Relaxed structures from a DFT study of these cases:
- the Cl-P pair (Cl on Cu's site and P on Cu's site) in Cu (Fm-3m); 108-site supercell
- Cl on Cu's site in Cu (Fm-3m); 108-site supercell
- P on Cu's site in Cu (Fm-3m); 108-site supercell

They can include metastable forms, forms that only their symmetry keeps from distorting, and reference structures, such as a clean host or a free molecule. Many lattices were held, and may come from another functional. Learned potentials proposed many of the starting structures, and made any amorphous part.

A supercell with Cl in place of Cu and P in place of Cu (1 Cl, 106 Cu and 1 P atoms), relaxed in r2SCAN:
108
Lattice="0 0 10.7158 10.7158 0 0 0 10.7158 0" pbc="T T T"
Cu 3.534 0.007 0
Cl 6.905 0.239 0
Cu 1.78 1.789 0
Cu 5.25 1.894 0
Cu 8.992 1.863 0
Cu 0.03 3.597 0
Cu 3.543 3.601 0
Cu 7.137 3.61 0
Cu 8.939 5.333 0
Cu 1.785 5.359 0
Cu 5.355 5.364 0
Cu 0.029 7.115 0
Cu 3.547 7.114 0
Cu 7.157 7.152 0
P 9.087 8.772 0
Cu 1.81 8.921 0
Cu 5.28 8.867 0
Cu 10.708 10.703 0
Cu 0.011 1.786 1.794
Cu 3.55 1.796 1.807
Cu 1.785 3.576 1.798
Cu 5.348 3.594 1.807
Cu 8.944 3.587 1.803
Cu 0.013 5.353 1.802
Cu 3.568 5.359 1.798
Cu 7.146 5.362 1.794
Cu 1.791 7.131 1.802
Cu 5.358 7.133 1.794
Cu 8.944 7.124 1.807
Cu 0.02 8.916 1.807
Cu 3.557 8.916 1.803
Cu 7.154 8.883 1.827
Cu 1.782 10.713 1.794
Cu 8.977 10.706 1.827
Cu 7.157 1.859 1.872
Cu 5.285 10.703 1.872
Cu 3.548 0 3.598
Cu 1.783 1.794 3.581
Cu 5.346 1.798 3.592
Cu 8.946 1.787 3.582
Cu 0.009 3.573 3.581
Cu 3.565 3.579 3.582
Cu 7.144 3.596 3.598
Cu 1.79 5.353 3.583
Cu 5.35 5.361 3.581
Cu 8.942 5.357 3.58
Cu 0.01 7.134 3.584
Cu 3.571 7.135 3.581
Cu 7.147 7.122 3.59
Cu 1.787 8.917 3.58
Cu 5.357 8.914 3.582
Cu 8.934 8.925 3.609
Cu 0.022 10.713 3.59
Cu 7.149 10.711 3.594
Cu 5.349 0 5.358
Cu 8.942 0.009 5.358
Cu 0.007 1.79 5.358
Cu 3.562 1.796 5.358
Cu 7.144 1.795 5.358
Cu 1.788 3.576 5.358
Cu 5.348 3.582 5.358
Cu 8.941 3.574 5.358
Cu 0.011 5.351 5.358
Cu 3.568 5.356 5.358
Cu 7.145 5.355 5.358
Cu 1.793 7.132 5.358
Cu 5.354 7.137 5.358
Cu 8.94 7.128 5.358
Cu 0.016 8.92 5.358
Cu 3.57 8.919 5.358
Cu 7.135 8.917 5.358
Cu 1.789 10.714 5.358
Cu 3.548 0 7.118
Cu 1.783 1.794 7.134
Cu 5.346 1.798 7.123
Cu 8.946 1.787 7.134
Cu 0.009 3.573 7.135
Cu 3.565 3.579 7.134
Cu 7.144 3.596 7.118
Cu 1.79 5.353 7.133
Cu 5.35 5.361 7.134
Cu 8.942 5.357 7.135
Cu 0.01 7.134 7.131
Cu 3.571 7.135 7.135
Cu 7.147 7.122 7.126
Cu 1.787 8.917 7.135
Cu 5.357 8.914 7.134
Cu 8.934 8.925 7.107
Cu 0.022 10.713 7.126
Cu 7.149 10.711 7.122
Cu 7.157 1.859 8.844
Cu 5.285 10.703 8.844
Cu 0.011 1.786 8.922
Cu 3.55 1.796 8.909
Cu 1.785 3.576 8.918
Cu 5.348 3.594 8.909
Cu 8.944 3.587 8.913
Cu 0.013 5.353 8.914
Cu 3.568 5.359 8.918
Cu 7.146 5.362 8.922
Cu 1.791 7.131 8.914
Cu 5.358 7.133 8.922
Cu 8.944 7.124 8.909
Cu 0.02 8.916 8.909
Cu 3.557 8.916 8.913
Cu 7.154 8.883 8.889
Cu 1.782 10.713 8.922
Cu 8.977 10.706 8.889

A supercell with Cl in place of Cu and P in place of Cu (1 Cl, 106 Cu and 1 P atoms), relaxed in r2SCAN:
108
Lattice="0 0 10.7158 10.7158 0 0 0 10.7158 0" pbc="T T T"
P 3.607 0 0
Cl 7.253 0 0
Cu 10.702 0 0
Cu 1.792 1.785 0
Cu 5.299 1.86 0
Cu 8.987 1.869 0
Cu 0.023 3.586 0
Cu 3.546 3.622 0
Cu 7.142 3.599 0
Cu 1.77 5.358 0
Cu 5.356 5.358 0
Cu 8.944 5.358 0
Cu 0.023 7.13 0
Cu 3.546 7.094 0
Cu 7.142 7.117 0
Cu 8.987 8.847 0
Cu 1.792 8.931 0
Cu 5.299 8.855 0
Cu 1.792 0 1.785
Cu 0.011 1.793 1.793
Cu 3.566 1.8 1.8
Cu 1.785 3.572 1.792
Cu 5.35 3.59 1.799
Cu 8.939 3.589 1.8
Cu 0.009 5.358 1.795
Cu 3.559 5.358 1.805
Cu 7.149 5.358 1.803
Cu 1.785 7.143 1.792
Cu 5.35 7.126 1.799
Cu 8.939 7.127 1.8
Cu 0.011 8.923 1.793
Cu 3.566 8.916 1.8
Cu 5.299 0 1.86
Cu 8.987 0 1.869
Cu 7.135 1.857 1.857
Cu 7.135 8.859 1.857
Cu 0.023 0 3.586
Cu 3.546 0 3.622
Cu 7.142 0 3.599
Cu 1.785 1.792 3.572
Cu 5.35 1.799 3.59
Cu 8.939 1.8 3.589
Cu 0.009 3.578 3.578
Cu 3.563 3.578 3.578
Cu 7.148 3.601 3.601
Cu 1.783 5.358 3.578
Cu 5.347 5.358 3.582
Cu 8.948 5.358 3.583
Cu 0.009 7.138 3.578
Cu 3.563 7.138 3.578
Cu 7.148 7.114 3.601
Cu 1.785 8.923 3.572
Cu 5.35 8.917 3.59
Cu 8.939 8.915 3.589
Cu 1.77 0 5.358
Cu 5.356 0 5.358
Cu 8.944 0 5.358
Cu 0.009 1.795 5.358
Cu 3.559 1.805 5.358
Cu 7.149 1.803 5.358
Cu 1.783 3.578 5.358
Cu 5.347 3.582 5.358
Cu 8.948 3.583 5.358
Cu 0.014 5.358 5.358
Cu 3.557 5.358 5.358
Cu 7.149 5.358 5.358
Cu 1.783 7.138 5.358
Cu 5.347 7.134 5.358
Cu 8.948 7.133 5.358
Cu 0.009 8.921 5.358
Cu 3.559 8.911 5.358
Cu 7.149 8.913 5.358
Cu 0.023 0 7.13
Cu 3.546 0 7.094
Cu 7.142 0 7.117
Cu 1.785 1.792 7.143
Cu 5.35 1.799 7.126
Cu 8.939 1.8 7.127
Cu 0.009 3.578 7.138
Cu 3.563 3.578 7.138
Cu 7.148 3.601 7.114
Cu 1.783 5.358 7.138
Cu 5.347 5.358 7.134
Cu 8.948 5.358 7.133
Cu 0.009 7.138 7.138
Cu 3.563 7.138 7.138
Cu 7.148 7.114 7.114
Cu 1.785 8.923 7.143
Cu 5.35 8.917 7.126
Cu 8.939 8.915 7.127
Cu 8.987 0 8.847
Cu 1.792 0 8.931
Cu 5.299 0 8.855
Cu 0.011 1.793 8.923
Cu 3.566 1.8 8.916
Cu 7.135 1.857 8.859
Cu 1.785 3.572 8.923
Cu 5.35 3.59 8.917
Cu 8.939 3.589 8.915
Cu 0.009 5.358 8.921
Cu 3.559 5.358 8.911
Cu 7.149 5.358 8.913
Cu 1.785 7.143 8.923
Cu 5.35 7.126 8.917
Cu 8.939 7.127 8.915
Cu 0.011 8.923 8.923
Cu 3.566 8.916 8.916
Cu 7.135 8.859 8.859

A supercell with Cl in place of Cu and P in place of Cu (1 Cl, 106 Cu and 1 P atoms), relaxed in r2SCAN:
108
Lattice="0 0 10.7158 10.7158 0 0 0 10.7158 0" pbc="T T T"
Cu 3.547 0 0.002
Cu 8.984 1.84 0.026
Cu 3.55 3.594 0.003
Cu 1.79 5.362 0.002
Cu 5.347 5.36 0.001
Cu 0.022 7.122 0.003
Cu 3.551 7.123 0.002
Cu 7.144 7.119 0.002
Cu 1.788 8.919 0.001
Cl 7.043 10.615 0.141
Cu 0.025 1.798 1.791
Cu 3.559 1.799 1.791
Cu 7.139 1.86 1.847
Cu 1.784 3.579 1.795
Cu 5.346 3.59 1.795
Cu 8.941 3.597 1.791
Cu 0.007 5.356 1.795
Cu 3.562 5.357 1.794
Cu 7.143 5.361 1.793
Cu 1.785 7.134 1.794
Cu 5.344 7.127 1.796
Cu 8.943 7.13 1.791
Cu 0.018 8.918 1.795
Cu 3.555 8.916 1.796
Cu 1.789 10.715 1.793
Cu 9.004 10.711 1.847
Cu 5.279 0.005 1.864
Cu 7.149 8.851 1.864
Cu 0.023 -0.001 3.596
Cu 7.146 0.002 3.603
Cu 1.784 1.795 3.581
Cu 5.354 1.802 3.588
Cu 8.944 1.8 3.553
Cu 0.006 3.578 3.585
Cu 3.564 3.58 3.577
Cu 7.143 3.595 3.596
Cu 1.786 5.358 3.578
Cu 5.345 5.358 3.578
Cu 8.939 5.356 3.581
Cu 0.008 7.136 3.577
Cu 3.563 7.135 3.577
Cu 7.142 7.122 3.589
Cu 1.786 8.917 3.578
Cu 5.344 8.916 3.581
Cu 8.946 8.926 3.588
Cu 3.55 10.714 3.589
Cu 1.791 -0.001 5.352
Cu 8.939 0.004 5.36
Cu 0.008 1.794 5.362
Cu 3.564 1.795 5.35
Cu 7.148 1.795 5.36
Cu 1.782 3.579 5.361
Cu 5.348 3.579 5.358
Cu 8.938 3.58 5.362
Cu 0.007 5.354 5.361
Cu 3.562 5.359 5.357
Cu 7.143 5.363 5.352
Cu 1.787 7.134 5.357
Cu 5.346 7.137 5.356
Cu 8.939 7.136 5.35
Cu 0.007 8.92 5.358
Cu 3.565 8.918 5.356
Cu 7.143 8.923 5.351
Cu 5.351 10.715 5.351
Cu 1.814 1.793 7.14
Cu 5.327 1.795 7.132
P 8.936 1.792 7.126
Cu 0.002 3.574 7.143
Cu 3.566 3.586 7.139
Cu 7.137 3.608 7.115
Cu 1.782 5.354 7.139
Cu 5.348 5.359 7.137
Cu 8.937 5.386 7.14
Cu 0.014 7.138 7.139
Cu 3.564 7.136 7.138
Cu 7.132 7.124 7.12
Cu 1.787 8.92 7.137
Cu 5.347 8.919 7.133
Cu 8.938 8.899 7.132
Cu 0.036 10.709 7.115
Cu 3.552 10.704 7.12
Cu 7.139 10.711 7.126
Cu 1.787 -0.001 8.923
Cu 5.305 0.002 8.863
Cu 8.987 0.004 8.858
Cu 0.01 1.793 8.926
Cu 3.564 1.792 8.932
Cu 7.148 1.844 8.858
Cu 1.785 3.576 8.921
Cu 5.353 3.584 8.921
Cu 8.937 3.582 8.926
Cu 0.004 5.357 8.921
Cu 3.564 5.357 8.923
Cu 7.143 5.359 8.923
Cu 1.785 7.136 8.923
Cu 5.35 7.131 8.922
Cu 8.936 7.136 8.932
Cu 0.012 8.925 8.921
Cu 3.559 8.922 8.922
Cu 7.146 8.877 8.863
Cu 0.013 0.002 10.709
Cu 1.786 1.796 10.712
Cu 5.307 1.854 10.709
Cu 0.026 3.598 10.709
Cu 7.146 3.585 10.709
Cu 8.939 5.358 10.712
Cu 5.285 8.857 10.712
Cu 8.998 8.879 10.709
